Relaxed structures: Fm-3m BaTe(100) on P21/c Bi2O3(10-1)

5 cells of BaTe(100) on 2 of Bi2O3(10-1), with [031] along [1-11]; the film is strained by +2.7% and −4.5% in the plane and +0.5% along its normal. The learned potential PET-MAD placed the film on the substrate, for up to three pairs of terminations. DFT then relaxed up to 6 Å on each side of the interface, with the rest of the substrate held and the rest of the film rigid, and the same atoms of each slab alone.

The interface (30 Ba, 56 Bi, 84 O and 30 Te atoms), relaxed in r2SCAN+rVV10:
200
Lattice="7.495 8.0576 0 -7.495 8.0576 0 0 0 53.76" pbc="T T F"
O -0.088 3.695 7.364
O -0.088 11.752 7.364
Bi -2.245 4.451 7.483
Bi -2.245 12.508 7.483
Bi 0.958 5.331 8.066
Bi 0.958 13.388 8.066
O 3.081 4.641 8.282
O 3.081 12.699 8.282
O -1.323 6.117 8.392
O -1.323 14.174 8.392
O -2.173 3.447 9.3
O -2.173 11.505 9.3
O -5.395 9.822 9.45
O 2.1 9.822 9.45
Bi -0.129 2.294 9.512
Bi -0.129 10.351 9.512
O 0.859 4.277 9.908
O 0.859 12.335 9.908
Bi -4.803 7.829 10.013
Bi 2.692 7.829 10.013
Bi 3.198 3.637 10.183
O -2.56 8.36 10.154
O 4.935 8.36 10.154
Bi 3.198 11.695 10.183
Bi -1.556 6.569 10.601
Bi 5.94 6.569 10.601
O -6.989 7.623 10.826
O 0.506 7.623 10.826
O -3.754 5.732 11.085
O 3.741 5.732 11.085
O -0.351 2.383 11.714
O -0.351 10.44 11.714
O -4.617 8.401 12.057
O 2.878 8.401 12.057
Bi -2.723 9.561 12.265
Bi 4.772 9.561 12.265
Bi 0.093 4.375 12.683
O -1.592 7.82 12.741
O 5.903 7.82 12.741
Bi 0.093 12.432 12.683
O 2.3 3.798 12.79
Bi -6.882 8.407 12.832
Bi 0.613 8.407 12.832
O 2.3 11.855 12.79
Bi -4.053 5.536 13.261
Bi 3.442 5.536 13.261
O -2.145 4.414 13.514
O -2.145 12.471 13.514
O 1.083 6.437 13.734
O 1.083 14.495 13.734
O -2.98 9.678 14.484
O 4.515 9.678 14.484
O 0.249 3.644 14.705
O 0.249 11.701 14.705
Bi 2.156 2.522 14.957
Bi 2.156 10.579 14.957
O 3.281 4.286 15.409
Bi -2.467 7.688 15.379
Bi 5.028 7.687 15.379
O 3.281 12.344 15.409
Bi -2.003 3.659 15.529
O -0.256 8.315 15.499
O 7.239 8.315 15.499
Bi -2.003 11.716 15.529
Bi 0.868 6.55 15.951
Bi 0.869 14.608 15.951
O -4.719 7.673 16.203
O 2.776 7.673 16.203
O -1.49 5.649 16.424
O -1.49 13.707 16.424
O 1.942 2.409 17.174
O 1.942 10.466 17.174
O -2.325 8.443 17.394
O 5.17 8.443 17.394
Bi -0.417 1.507 17.647
Bi -0.417 9.565 17.647
Bi 2.455 4.399 18.069
O -6.788 7.8 18.099
O 0.707 7.8 18.099
Bi 2.455 12.457 18.069
O -2.83 3.772 18.188
Bi -4.577 8.428 18.218
Bi 2.918 8.428 18.218
O -2.829 11.829 18.188
Bi -1.705 5.536 18.641
Bi -1.705 13.594 18.641
O 0.203 4.414 18.893
O 0.202 12.471 18.893
O -4.064 6.437 19.113
O 3.431 6.437 19.113
O -0.632 1.62 19.864
O -0.632 9.678 19.864
O 2.597 3.644 20.084
O 2.597 11.701 20.084
Bi -2.991 10.579 20.336
Bi 4.504 10.579 20.336
Bi -0.14 15.73 20.723
O -1.848 4.262 20.801
Bi -0.165 7.737 20.782
O -5.454 8.239 20.781
O -1.86 12.347 20.77
Bi 0.345 3.648 20.894
O 2.059 8.308 20.91
Bi 0.346 11.768 20.933
Bi -4.294 6.532 21.313
Bi 3.153 6.516 21.319
O -2.423 7.796 21.527
O 5.075 7.557 21.6
O 0.863 13.755 21.749
O 0.782 5.634 21.948
O 4.178 10.37 22.472
O -3.116 10.485 22.588
O -0.034 0.467 22.695
O -0.056 8.501 22.792
Bi -5.514 9.519 22.875
Bi 1.988 9.535 23.065
Bi -2.716 4.402 23.332
O -4.473 7.752 23.364
O 2.994 7.736 23.5
Bi -2.68 12.543 23.525
Bi -2.229 8.316 23.585
Bi 5.199 8.288 23.575
O -0.425 3.706 23.713
O -0.422 11.986 23.655
O -1.622 6.286 24.041
Bi 0.757 13.839 24.049
Bi 0.558 5.656 24.075
O 2.587 12.612 24.131
O 2.574 4.429 24.403
O 5.786 6.456 24.521
O 1.544 1.708 24.974
O -2.661 3.358 25.212
O 1.854 10.017 25.349
Bi -0.529 2.359 25.405
O -2.479 11.86 25.57
Bi -0.462 10.967 25.672
Bi 2.614 3.291 26.129
Bi 2.917 11.656 26.086
O 0.443 12.819 26.101
O 0.476 3.874 26.433
Ba -1.635 14.217 27.144
Te -6.524 8.471 28.605
Te 4.206 10.029 28.617
Te -1.917 6.832 28.746
Ba 1.275 8.291 28.715
Te 2.869 5.198 28.759
Ba -0.363 3.76 28.897
Te -0.349 11.321 28.886
Ba 2.448 13.442 29.004
Ba -3.408 9.872 29.054
Te 1.147 8.386 32.237
Ba 4.171 9.938 32.222
Ba 2.682 5.199 32.32
Ba -1.849 6.78 32.327
Ba -6.458 8.395 32.271
Te 2.629 13.22 32.345
Te -0.348 3.587 32.357
Te 5.64 6.747 32.366
Te -3.403 9.977 32.388
Ba -0.394 11.627 32.364
Ba -0.366 3.554 35.834
Te 2.632 5.165 35.834
Te -1.865 6.777 35.834
Ba 5.63 6.777 35.834
Te -6.362 8.389 35.834
Ba 1.133 8.389 35.834
Ba -3.364 10 35.834
Te 4.131 10 35.834
Te -0.366 11.611 35.834
Ba 2.632 13.223 35.834
Te -0.366 3.554 39.362
Ba 2.632 5.165 39.362
Ba -1.865 6.777 39.362
Te 5.63 6.777 39.362
Ba -6.362 8.389 39.362
Te 1.133 8.389 39.362
Te -3.364 10 39.362
Ba 4.131 10 39.362
Ba -0.366 11.611 39.362
Te 2.632 13.223 39.362
Ba -0.361 3.556 42.891
Te 2.638 5.17 42.867
Te -1.859 6.782 42.867
Ba 5.635 6.779 42.891
Te -6.356 8.393 42.867
Ba 1.138 8.39 42.891
Ba -3.359 10.002 42.891
Te 4.137 10.005 42.867
Te -0.36 11.617 42.867
Ba 2.637 13.225 42.891
Ba 2.641 5.164 46.297
Ba -1.856 6.775 46.297
Ba -6.353 8.387 46.297
Ba 4.14 9.998 46.297
Ba -0.357 11.61 46.297
Te -0.356 3.555 46.382
Te 5.64 6.778 46.382
Te 1.143 8.39 46.382
Te -3.354 10.001 46.382
Te 2.642 13.224 46.382

The strained slab of Fm-3m BaTe(100) alone (30 Ba and 30 Te atoms), relaxed in r2SCAN+rVV10:
60
Lattice="7.495 8.0576 0 -7.495 8.0576 0 0 0 30.72" pbc="T T F"
Te 2.643 5.203 6.577
Te -1.853 6.814 6.576
Te -6.35 8.426 6.576
Te 4.144 10.037 6.575
Te -0.354 11.649 6.575
Ba -0.353 3.587 6.662
Ba 5.642 6.81 6.66
Ba 1.144 8.424 6.66
Ba -3.352 10.035 6.664
Ba 2.645 13.257 6.662
Te -0.359 3.592 10.092
Ba 2.637 5.203 10.069
Ba -1.858 6.811 10.067
Te 5.637 6.816 10.091
Ba -6.354 8.424 10.068
Te 1.139 8.428 10.091
Te -3.357 10.04 10.093
Ba 4.14 10.032 10.067
Ba -0.358 11.646 10.067
Te 2.639 13.261 10.092
Ba -0.362 3.59 13.597
Te 2.636 5.201 13.597
Te -1.861 6.813 13.597
Ba 5.634 6.813 13.597
Te -6.358 8.424 13.597
Ba 1.137 8.424 13.597
Ba -3.36 10.036 13.597
Te 4.135 10.036 13.597
Te -0.362 11.647 13.597
Ba 2.636 13.259 13.597
Te -0.362 3.59 17.125
Ba 2.636 5.201 17.125
Ba -1.861 6.813 17.125
Te 5.634 6.813 17.125
Ba -6.358 8.424 17.125
Te 1.137 8.424 17.125
Te -3.36 10.036 17.125
Ba 4.135 10.036 17.125
Ba -0.362 11.647 17.125
Te 2.636 13.259 17.125
Te 2.643 5.206 20.63
Te -1.854 6.818 20.63
Te -6.351 8.429 20.63
Te 4.142 10.041 20.63
Te -0.355 11.652 20.63
Ba -0.356 3.591 20.654
Ba 5.64 6.814 20.654
Ba 1.143 8.426 20.654
Ba -3.354 10.037 20.654
Ba 2.642 13.261 20.654
Te -0.351 3.591 24.145
Ba 2.646 5.199 24.06
Ba -1.851 6.811 24.06
Te 5.645 6.814 24.145
Ba -6.348 8.422 24.06
Te 1.148 8.425 24.145
Te -3.349 10.037 24.145
Ba 4.145 10.034 24.06
Ba -0.352 11.646 24.06
Te 2.647 13.26 24.145
